Relaxed structures from a DFT study of the reaction Pt(MeCp)Me3 → C9H15Pt* + H* (dissociative adsorption) on bare Ru(0001)

They can include metastable forms and reference structures, such as a clean host or a free molecule. Learned potentials proposed many of the starting structures, and made any amorphous part.

A slab (C9H16PtRu64), relaxed in r2SCAN+rVV10 with the first 32 atoms held:
90
Lattice="10.788 0 0 -5.394 9.3427 0 0 0 25" pbc="T T F"
Ru 0 1.557 6
Ru 2.697 1.557 6
Ru 5.394 1.557 6
Ru 8.091 1.557 6
Ru -1.348 3.893 6
Ru 1.349 3.893 6
Ru 4.046 3.893 6
Ru 6.743 3.893 6
Ru -2.697 6.229 6
Ru 0 6.229 6
Ru 2.697 6.229 6
Ru 5.394 6.229 6
Ru -4.045 8.564 6
Ru -1.348 8.564 6
Ru 1.349 8.564 6
Ru 4.046 8.564 6
Ru 1.349 0.779 8.126
Ru 4.045 0.779 8.126
Ru 6.743 0.779 8.126
Ru 9.44 0.779 8.126
Ru 0 3.114 8.126
Ru 2.697 3.114 8.126
Ru 5.394 3.114 8.126
Ru 8.091 3.114 8.126
Ru -1.348 5.45 8.126
Ru 1.349 5.45 8.126
Ru 4.046 5.45 8.126
Ru 6.743 5.45 8.126
Ru -2.697 7.786 8.126
Ru 0 7.786 8.126
Ru 2.697 7.786 8.126
Ru 5.394 7.786 8.126
Ru 8.091 1.562 10.248
Ru 6.741 3.889 10.245
Ru 5.388 6.232 10.245
Ru 1.351 8.564 10.25
Ru 4.047 8.565 10.249
Ru 0.002 1.562 10.26
Ru 2.692 1.553 10.26
Ru 5.386 1.558 10.253
Ru -1.354 3.894 10.253
Ru 1.339 3.895 10.259
Ru 4.046 3.896 10.26
Ru -2.699 6.229 10.251
Ru -0.004 6.235 10.256
Ru 2.693 6.227 10.256
Ru -4.051 8.562 10.253
Ru -1.348 8.563 10.254
Ru 1.347 0.774 12.305
Ru 4.01 0.788 12.295
Ru 6.709 0.786 12.329
Ru 9.463 0.8 12.327
Ru -0.008 3.118 12.303
Ru 2.697 3.117 12.305
Ru 5.378 3.137 12.296
Ru 8.094 3.159 12.294
Ru -1.365 5.446 12.302
Ru 1.339 5.426 12.296
Ru 4.055 5.428 12.296
Ru 6.734 5.448 12.306
Ru -2.706 7.784 12.305
Ru -0.04 7.776 12.306
Ru 2.701 7.756 12.345
Ru 5.434 7.771 12.292
C 2.754 9.332 14.202
H 9.085 0.587 14.336
C 6.841 0.568 14.567
C 2.713 7.917 14.611
H 6.66 1.623 14.749
H 0.781 5.634 14.764
H 3.588 7.308 14.81
C 0.636 8.83 15.116
C 1.392 7.641 15.167
H -0.4 8.926 15.41
C 0.941 6.302 15.626
H -0.005 6.365 16.165
H 1.691 5.827 16.26
Pt 2.317 9.166 16.688
H 9.351 1.83 16.808
H 10.246 0.301 17.032
C 9.359 0.867 17.325
H 6.545 1.922 17.66
H 3.493 7.142 17.785
C 6.658 0.911 18.054
H 5.681 0.44 18.17
C 2.739 7.832 18.171
H 9.372 1.033 18.401
H 1.822 7.29 18.408
H 7.167 0.946 19.016
H 3.12 8.324 19.064

A slab (C9H16PtRu64), relaxed in r2SCAN+rVV10 with the first 32 atoms held:
90
Lattice="10.788 0 0 -5.394 9.3427 0 0 0 25" pbc="T T F"
Ru 0 1.557 6
Ru 2.697 1.557 6
Ru 5.394 1.557 6
Ru 8.091 1.557 6
Ru -1.348 3.893 6
Ru 1.349 3.893 6
Ru 4.046 3.893 6
Ru 6.743 3.893 6
Ru -2.697 6.229 6
Ru 0 6.229 6
Ru 2.697 6.229 6
Ru 5.394 6.229 6
Ru -4.045 8.564 6
Ru -1.348 8.564 6
Ru 1.349 8.564 6
Ru 4.046 8.564 6
Ru 1.349 0.779 8.126
Ru 4.045 0.779 8.126
Ru 6.743 0.779 8.126
Ru 9.44 0.779 8.126
Ru 0 3.114 8.126
Ru 2.697 3.114 8.126
Ru 5.394 3.114 8.126
Ru 8.091 3.114 8.126
Ru -1.348 5.45 8.126
Ru 1.349 5.45 8.126
Ru 4.046 5.45 8.126
Ru 6.743 5.45 8.126
Ru -2.697 7.786 8.126
Ru 0 7.786 8.126
Ru 2.697 7.786 8.126
Ru 5.394 7.786 8.126
Ru 0.002 1.556 10.24
Ru 8.086 1.556 10.249
Ru -0.003 6.23 10.246
Ru -1.35 8.565 10.249
Ru 1.347 8.566 10.244
Ru 4.042 8.565 10.248
Ru 2.696 1.555 10.258
Ru 5.393 1.556 10.258
Ru -1.349 3.899 10.256
Ru 1.345 3.895 10.251
Ru 4.045 3.892 10.253
Ru 6.743 3.893 10.261
Ru -2.697 6.232 10.26
Ru 2.691 6.232 10.256
Ru 5.394 6.229 10.253
Ru -4.042 8.566 10.258
Ru 1.377 0.762 12.342
Ru 4.051 0.781 12.305
Ru 6.715 0.776 12.293
Ru 9.425 0.774 12.33
Ru 0.014 3.138 12.345
Ru 2.741 3.137 12.289
Ru 5.39 3.113 12.306
Ru 8.056 3.128 12.298
Ru -1.357 5.477 12.298
Ru 1.361 5.476 12.294
Ru 4.039 5.455 12.301
Ru 6.737 5.457 12.304
Ru 5.396 7.741 12.29
Ru -2.699 7.785 12.306
Ru 0.002 7.788 12.308
Ru 2.681 7.767 12.294
C 0.106 1.552 14.177
H 1.053 0.946 14.299
C 9.598 0.971 14.578
C 0.082 2.96 14.615
H 4.022 9.257 14.745
H 0.963 3.563 14.798
H -1.865 5.228 14.812
C 8.807 2.046 15.163
C -1.224 3.232 15.206
H 7.778 1.948 15.479
C -1.665 4.571 15.675
H -2.587 4.508 16.253
H -0.891 5.056 16.273
Pt -0.266 1.687 16.683
H -4.01 9.018 16.729
H 2.273 1.2 16.999
C 1.388 0.622 17.276
H 0.941 3.71 17.747
H 4.068 8.9 17.717
C 9.501 0.59 18.069
H 8.496 1.004 18.141
C 0.212 3.01 18.161
H 1.406 0.421 18.346
H -0.698 3.54 18.448
H 9.989 0.628 19.041
H 0.64 2.51 19.029

A slab (C9H16PtRu64), relaxed in r2SCAN+rVV10 with the first 32 atoms held:
90
Lattice="10.788 0 0 -5.394 9.3427 0 0 0 25" pbc="T T F"
Ru 0 1.557 6
Ru 2.697 1.557 6
Ru 5.394 1.557 6
Ru 8.091 1.557 6
Ru -1.348 3.893 6
Ru 1.349 3.893 6
Ru 4.046 3.893 6
Ru 6.743 3.893 6
Ru -2.697 6.229 6
Ru 0 6.229 6
Ru 2.697 6.229 6
Ru 5.394 6.229 6
Ru -4.045 8.564 6
Ru -1.348 8.564 6
Ru 1.349 8.564 6
Ru 4.046 8.564 6
Ru 1.349 0.779 8.126
Ru 4.045 0.779 8.126
Ru 6.743 0.779 8.126
Ru 9.44 0.779 8.126
Ru 0 3.114 8.126
Ru 2.697 3.114 8.126
Ru 5.394 3.114 8.126
Ru 8.091 3.114 8.126
Ru -1.348 5.45 8.126
Ru 1.349 5.45 8.126
Ru 4.046 5.45 8.126
Ru 6.743 5.45 8.126
Ru -2.697 7.786 8.126
Ru 0 7.786 8.126
Ru 2.697 7.786 8.126
Ru 5.394 7.786 8.126
Ru -0.003 1.563 10.246
Ru 2.702 1.562 10.243
Ru 5.39 1.559 10.242
Ru 4.046 3.891 10.244
Ru 6.736 3.894 10.249
Ru -4.044 8.562 10.247
Ru 8.091 1.56 10.253
Ru -1.347 3.892 10.259
Ru 1.346 3.891 10.255
Ru -2.702 6.236 10.256
Ru 0.004 6.234 10.259
Ru 2.696 6.228 10.262
Ru 5.4 6.228 10.258
Ru -1.354 8.566 10.254
Ru 1.345 8.565 10.262
Ru 4.049 8.568 10.256
Ru 6.727 0.737 12.285
Ru 1.346 0.783 12.306
Ru 4.022 0.759 12.296
Ru 9.456 0.761 12.295
Ru 0.038 3.095 12.294
Ru 2.668 3.112 12.296
Ru 8.103 3.101 12.321
Ru 1.364 5.446 12.3
Ru -1.318 5.474 12.31
Ru 4.003 5.466 12.282
Ru -2.702 7.834 12.294
Ru 0.005 7.806 12.299
Ru 2.698 7.791 12.302
Ru 5.387 7.812 12.296
Ru 5.391 3.116 12.396
Ru 6.732 5.475 12.352
H -1.001 5.344 14.285
C 6.306 2.712 14.455
C 5.459 3.909 14.51
C 7.711 3.159 14.569
C 7.724 4.612 14.628
C 6.358 5.078 14.619
H 5.989 1.714 14.733
H 4.419 3.934 14.809
H 8.542 2.525 14.853
H 6.043 6.075 14.899
C -1.873 5.43 14.992
H -2.12 6.484 15.108
H -1.416 5.055 15.914
Pt 6.561 3.726 16.631
H 7.291 1.366 17.391
H 4.116 3.983 17.438
H 5.509 1.51 17.454
C 6.455 1.994 17.704
H 5.005 5.517 17.679
C 5.042 4.433 17.799
H -1.999 3.882 17.948
H -2.807 5.48 17.891
C 7.839 4.41 18.062
H 6.506 2.172 18.776
H 5.186 4.183 18.849
H 7.458 4.253 19.07

A slab (C9H16PtRu64), relaxed in r2SCAN+rVV10 with the first 32 atoms held:
90
Lattice="10.788 0 0 -5.394 9.3427 0 0 0 25" pbc="T T F"
Ru 0 1.557 6
Ru 2.697 1.557 6
Ru 5.394 1.557 6
Ru 8.091 1.557 6
Ru -1.348 3.893 6
Ru 1.348 3.893 6
Ru 4.045 3.893 6
Ru 6.743 3.893 6
Ru -2.697 6.228 6
Ru 0 6.228 6
Ru 2.697 6.228 6
Ru 5.394 6.228 6
Ru -4.045 8.564 6
Ru -1.348 8.564 6
Ru 1.348 8.564 6
Ru 4.045 8.564 6
Ru 1.348 0.779 8.126
Ru 4.045 0.779 8.126
Ru 6.743 0.779 8.126
Ru 9.44 0.779 8.126
Ru 0 3.114 8.126
Ru 2.697 3.114 8.126
Ru 5.394 3.114 8.126
Ru 8.091 3.114 8.126
Ru -1.348 5.45 8.126
Ru 1.348 5.45 8.126
Ru 4.045 5.45 8.126
Ru 6.743 5.45 8.126
Ru -2.697 7.786 8.126
Ru 0 7.786 8.126
Ru 2.697 7.786 8.126
Ru 5.394 7.786 8.126
Ru -1.353 3.891 10.248
Ru 1.348 3.89 10.249
Ru 4.04 3.896 10.245
Ru 6.744 3.896 10.245
Ru 0.001 6.227 10.25
Ru -0.004 1.553 10.26
Ru 2.696 1.563 10.253
Ru 5.392 1.559 10.251
Ru 8.088 1.562 10.253
Ru -2.702 6.235 10.253
Ru 2.696 6.234 10.255
Ru 5.392 6.227 10.26
Ru -4.044 8.571 10.26
Ru -1.347 8.564 10.254
Ru 1.341 8.565 10.257
Ru 4.039 8.572 10.259
Ru 1.352 0.782 12.305
Ru 4.042 0.787 12.305
Ru 6.738 0.795 12.303
Ru 9.432 0.783 12.303
Ru -0.007 3.083 12.328
Ru 2.73 3.087 12.291
Ru 5.391 3.123 12.305
Ru 8.053 3.09 12.294
Ru -1.372 5.476 12.33
Ru 1.376 5.459 12.343
Ru 4.07 5.453 12.296
Ru 6.715 5.452 12.296
Ru -2.722 7.812 12.295
Ru -0.011 7.826 12.306
Ru 2.712 7.806 12.297
Ru 5.392 7.784 12.305
C 0.031 4.618 14.197
H -0.024 3.507 14.33
C 1.241 5.352 14.608
C -1.118 5.466 14.57
H -2.125 5.101 14.75
H 2.203 4.892 14.805
H 2.281 8.146 14.766
C -0.579 6.702 15.124
C 0.828 6.634 15.171
H -1.174 7.553 15.424
C 1.77 7.687 15.629
H 1.248 8.487 16.156
H 2.548 7.271 16.272
Pt -0.037 5.065 16.684
H -1.017 2.664 16.811
H 0.759 2.605 16.984
C -0.153 3.112 17.307
H 2.316 5.012 17.748
H -2.424 5.051 17.691
C -1.483 5.452 18.07
C 1.352 5.325 18.155
H -1.551 6.534 18.183
H -0.261 3.013 18.387
H 1.379 6.386 18.41
H 1.122 4.736 19.041
H -1.249 4.993 19.029

A slab (C9H16PtRu64), relaxed in r2SCAN+rVV10 with the first 32 atoms held:
90
Lattice="10.788 0 0 -5.394 9.3427 0 0 0 25" pbc="T T F"
Ru 0 1.557 6
Ru 2.697 1.557 6
Ru 5.394 1.557 6
Ru 8.091 1.557 6
Ru -1.348 3.893 6
Ru 1.349 3.893 6
Ru 4.046 3.893 6
Ru 6.743 3.893 6
Ru -2.697 6.229 6
Ru 0 6.229 6
Ru 2.697 6.229 6
Ru 5.394 6.229 6
Ru -4.045 8.564 6
Ru -1.348 8.564 6
Ru 1.349 8.564 6
Ru 4.046 8.564 6
Ru 1.349 0.779 8.126
Ru 4.045 0.779 8.126
Ru 6.743 0.779 8.126
Ru 9.44 0.779 8.126
Ru 0 3.114 8.126
Ru 2.697 3.114 8.126
Ru 5.394 3.114 8.126
Ru 8.091 3.114 8.126
Ru -1.348 5.45 8.126
Ru 1.349 5.45 8.126
Ru 4.046 5.45 8.126
Ru 6.743 5.45 8.126
Ru -2.697 7.786 8.126
Ru 0 7.786 8.126
Ru 2.697 7.786 8.126
Ru 5.394 7.786 8.126
Ru -0.002 1.551 10.246
Ru 2.701 1.557 10.246
Ru 5.39 1.56 10.245
Ru 4.044 3.889 10.242
Ru 2.697 6.232 10.236
Ru -4.05 8.567 10.249
Ru -1.35 8.572 10.238
Ru 1.348 8.569 10.248
Ru 8.084 1.559 10.265
Ru -1.35 3.895 10.256
Ru 1.346 3.897 10.26
Ru 6.741 3.895 10.256
Ru -2.693 6.221 10.251
Ru -0.001 6.223 10.258
Ru 5.395 6.226 10.256
Ru 4.042 8.558 10.255
Ru 1.308 0.818 12.277
Ru 6.768 0.814 12.29
Ru 9.431 0.775 12.296
Ru 0.013 3.079 12.313
Ru 2.699 3.131 12.298
Ru 5.392 3.141 12.295
Ru 8.065 3.095 12.301
Ru 1.412 5.432 12.311
Ru 4.029 5.445 12.306
Ru 6.703 5.428 12.296
Ru -2.74 7.804 12.311
Ru 0.011 7.791 12.305
Ru 2.714 7.782 12.29
Ru 5.36 7.784 12.291
Ru 4.038 0.781 12.392
Ru -1.41 5.447 12.409
H 0.048 4.636 13.286
C 4.842 0.067 14.496
C 3.399 0.261 14.526
C -1.763 5.818 14.533
C -1.571 7.251 14.499
C -0.284 7.96 14.516
C -2.621 8.262 14.535
H 5.574 0.811 14.786
H 2.893 1.16 14.85
H 0.656 7.511 14.82
H -3.643 8.068 14.836
H -2.766 5.528 14.852
H -0.998 5.273 15.08
Pt -1.374 8.54 16.596
H -3.724 9.158 17.474
H 5.613 0.988 17.569
H -0.596 6.279 17.556
H -2.379 6.391 17.61
H 0.994 8.72 17.628
C 2.664 0.092 17.83
H 2.801 1.172 17.755
C -1.444 6.914 17.819
C 0.077 9.279 17.824
H -1.393 7.179 18.873
H -2.608 9.121 18.865
H -0.192 9.19 18.875

A slab (C9H16PtRu64), relaxed in r2SCAN+rVV10 with the first 32 atoms held:
90
Lattice="10.788 0 0 -5.394 9.3427 0 0 0 25" pbc="T T F"
Ru 0 1.557 6
Ru 2.697 1.557 6
Ru 5.394 1.557 6
Ru 8.091 1.557 6
Ru -1.348 3.893 6
Ru 1.349 3.893 6
Ru 4.046 3.893 6
Ru 6.743 3.893 6
Ru -2.697 6.229 6
Ru 0 6.229 6
Ru 2.697 6.229 6
Ru 5.394 6.229 6
Ru -4.045 8.564 6
Ru -1.348 8.564 6
Ru 1.349 8.564 6
Ru 4.046 8.564 6
Ru 1.349 0.779 8.126
Ru 4.045 0.779 8.126
Ru 6.743 0.779 8.126
Ru 9.44 0.779 8.126
Ru 0 3.114 8.126
Ru 2.697 3.114 8.126
Ru 5.394 3.114 8.126
Ru 8.091 3.114 8.126
Ru -1.348 5.45 8.126
Ru 1.349 5.45 8.126
Ru 4.046 5.45 8.126
Ru 6.743 5.45 8.126
Ru -2.697 7.786 8.126
Ru 0 7.786 8.126
Ru 2.697 7.786 8.126
Ru 5.394 7.786 8.126
Ru -0.001 1.551 10.246
Ru 2.701 1.557 10.245
Ru 5.39 1.56 10.245
Ru 4.044 3.889 10.242
Ru 2.697 6.232 10.236
Ru -4.049 8.567 10.249
Ru -1.35 8.572 10.238
Ru 1.348 8.569 10.248
Ru 8.085 1.559 10.265
Ru -1.349 3.895 10.256
Ru 1.346 3.897 10.26
Ru 6.741 3.895 10.256
Ru -2.693 6.221 10.251
Ru -0.001 6.222 10.257
Ru 5.395 6.226 10.255
Ru 4.042 8.558 10.255
Ru 1.309 0.818 12.277
Ru 6.768 0.815 12.289
Ru 9.432 0.775 12.296
Ru 0.013 3.079 12.313
Ru 2.698 3.131 12.298
Ru 5.392 3.14 12.295
Ru 8.066 3.095 12.301
Ru 1.411 5.432 12.311
Ru 4.029 5.445 12.306
Ru 6.702 5.428 12.295
Ru -2.739 7.803 12.311
Ru 0.01 7.791 12.304
Ru 2.714 7.782 12.29
Ru 5.36 7.784 12.291
Ru 4.038 0.781 12.396
Ru -1.409 5.447 12.409
H 0.048 4.635 13.287
C 4.834 0.076 14.492
C 3.39 0.266 14.522
C -1.762 5.822 14.532
C -1.574 7.256 14.498
C -0.288 7.968 14.512
C -2.627 8.264 14.533
H 5.563 0.82 14.789
H -2.765 5.529 14.848
H 0.652 7.521 14.817
H -3.647 8.069 14.838
H 2.883 1.161 14.856
H -0.997 5.279 15.082
Pt -1.367 8.534 16.593
H 1.046 8.986 17.386
H -2.227 6.274 17.467
H 2.554 1.089 17.554
H -0.456 6.377 17.692
H -3.672 8.858 17.735
H 5.402 1.046 17.781
C -1.404 6.904 17.811
C 0.086 9.3 17.801
C 2.669 0.045 17.853
H -0.007 8.943 18.825
H -1.551 7.17 18.857
H -2.402 9.338 18.892

A slab (C9H16PtRu64), relaxed in r2SCAN+rVV10 with the first 32 atoms held:
90
Lattice="10.788 0 0 -5.394 9.3427 0 0 0 25" pbc="T T F"
Ru 0 1.557 6
Ru 2.697 1.557 6
Ru 5.394 1.557 6
Ru 8.091 1.557 6
Ru -1.348 3.893 6
Ru 1.349 3.893 6
Ru 4.046 3.893 6
Ru 6.743 3.893 6
Ru -2.697 6.229 6
Ru 0 6.229 6
Ru 2.697 6.229 6
Ru 5.394 6.229 6
Ru -4.045 8.564 6
Ru -1.348 8.564 6
Ru 1.349 8.564 6
Ru 4.046 8.564 6
Ru 1.349 0.779 8.126
Ru 4.045 0.779 8.126
Ru 6.743 0.779 8.126
Ru 9.44 0.779 8.126
Ru 0 3.114 8.126
Ru 2.697 3.114 8.126
Ru 5.394 3.114 8.126
Ru 8.091 3.114 8.126
Ru -1.348 5.45 8.126
Ru 1.349 5.45 8.126
Ru 4.046 5.45 8.126
Ru 6.743 5.45 8.126
Ru -2.697 7.786 8.126
Ru 0 7.786 8.126
Ru 2.697 7.786 8.126
Ru 5.394 7.786 8.126
Ru 2.701 1.554 10.248
Ru 1.344 3.891 10.241
Ru 4.05 3.897 10.24
Ru -2.704 6.225 10.242
Ru 2.699 6.233 10.247
Ru 5.398 6.228 10.24
Ru -4.055 8.567 10.247
Ru 1.345 8.562 10.25
Ru 0.005 1.562 10.254
Ru 5.394 1.559 10.255
Ru 8.087 1.563 10.264
Ru -1.352 3.893 10.251
Ru 6.739 3.899 10.25
Ru 0.005 6.231 10.256
Ru -1.34 8.564 10.253
Ru 4.044 8.566 10.261
Ru 1.336 0.814 12.286
Ru 4.045 0.82 12.291
Ru 6.751 0.797 12.298
Ru 9.441 0.785 12.298
Ru 0.007 3.088 12.294
Ru 2.687 3.122 12.306
Ru 5.374 3.104 12.296
Ru 8.075 3.078 12.289
Ru -1.376 5.427 12.343
Ru 1.463 5.387 12.307
Ru 4.021 5.449 12.292
Ru -2.733 7.823 12.309
Ru 2.71 7.793 12.296
Ru 5.338 7.797 12.283
Ru 6.748 5.454 12.407
Ru -0.025 7.863 12.402
H 0.172 6.179 13.154
C 7.587 5.23 14.529
C 6.762 6.43 14.514
C -1.739 7.128 14.524
C -3.117 7.598 14.539
C -0.543 7.958 14.53
C -1.785 5.654 14.553
H 5.725 6.481 14.818
H -3.421 8.603 14.8
H 7.256 4.254 14.857
H -0.973 5.03 14.911
H -0.737 8.978 14.863
H 0.303 7.523 15.062
Pt -2.803 6.406 16.612
H -2.039 4.124 17.549
H -1.263 8.27 17.498
H 5.611 6.809 17.564
H -4.224 8.322 17.628
H -0.465 6.68 17.677
H 6.988 4.32 17.788
C -1.393 7.236 17.823
C 6.576 7.248 17.825
C 7.962 4.806 17.875
H -2.654 5.097 18.91
H -4.002 7.07 18.878
H -1.679 7.209 18.874

A slab (C9H16PtRu64), relaxed in r2SCAN+rVV10 with the first 32 atoms held:
90
Lattice="10.788 0 0 -5.394 9.3427 0 0 0 25" pbc="T T F"
Ru 0 1.557 6
Ru 2.697 1.557 6
Ru 5.394 1.557 6
Ru 8.091 1.557 6
Ru -1.348 3.893 6
Ru 1.348 3.893 6
Ru 4.045 3.893 6
Ru 6.743 3.893 6
Ru -2.697 6.228 6
Ru 0 6.228 6
Ru 2.697 6.228 6
Ru 5.394 6.228 6
Ru -4.045 8.564 6
Ru -1.348 8.564 6
Ru 1.348 8.564 6
Ru 4.045 8.564 6
Ru 1.348 0.779 8.126
Ru 4.045 0.779 8.126
Ru 6.743 0.779 8.126
Ru 9.44 0.779 8.126
Ru 0 3.114 8.126
Ru 2.697 3.114 8.126
Ru 5.394 3.114 8.126
Ru 8.091 3.114 8.126
Ru -1.348 5.45 8.126
Ru 1.348 5.45 8.126
Ru 4.045 5.45 8.126
Ru 6.743 5.45 8.126
Ru -2.697 7.786 8.126
Ru 0 7.786 8.126
Ru 2.697 7.786 8.126
Ru 5.394 7.786 8.126
Ru 0.007 1.55 10.241
Ru 8.084 1.563 10.248
Ru -1.36 3.895 10.249
Ru 1.355 3.893 10.249
Ru 6.74 3.895 10.248
Ru -2.701 6.231 10.248
Ru 2.691 6.234 10.249
Ru -1.355 8.57 10.243
Ru 1.345 8.568 10.246
Ru 2.691 1.553 10.25
Ru 5.39 1.559 10.254
Ru 4.043 3.893 10.263
Ru -0.005 6.231 10.251
Ru 5.393 6.23 10.261
Ru -4.043 8.571 10.253
Ru 4.046 8.562 10.251
Ru 4.062 0.773 12.297
Ru 6.696 0.756 12.285
Ru 9.416 0.752 12.303
Ru 0.012 3.134 12.292
Ru 2.742 3.129 12.288
Ru 5.373 3.113 12.297
Ru 8.075 3.122 12.345
Ru -1.361 5.489 12.311
Ru 1.369 5.466 12.315
Ru 4.031 5.457 12.295
Ru 6.739 5.47 12.293
Ru 5.406 7.738 12.288
Ru -2.695 7.78 12.298
Ru -0.003 7.807 12.336
Ru 2.69 7.771 12.287
Ru 1.338 0.784 12.412
H 0.002 6.237 13.397
C 0.389 0.481 14.513
C 9.73 0.798 14.515
C 1.118 1.74 14.511
C -1.22 2.253 14.476
C 0.123 2.837 14.509
C 8.319 2.979 14.495
H 8.956 0.11 14.836
H 2.144 1.871 14.832
H 0.334 3.854 14.818
H -4.608 8.871 14.835
H 7.482 2.418 14.91
H 8.392 3.982 14.913
Pt -0.092 1.616 16.59
H 1.533 3.433 17.433
H 8.324 2.063 17.48
H -1.462 3.533 17.647
H -4.643 8.72 17.569
H 2.224 1.811 17.738
H 4.361 8.805 17.676
C 10.688 0.005 17.838
C 1.327 2.428 17.807
C 9.291 2.453 17.802
H 0.994 2.481 18.842
H -0.022 0.299 18.884
H 9.455 2.223 18.854
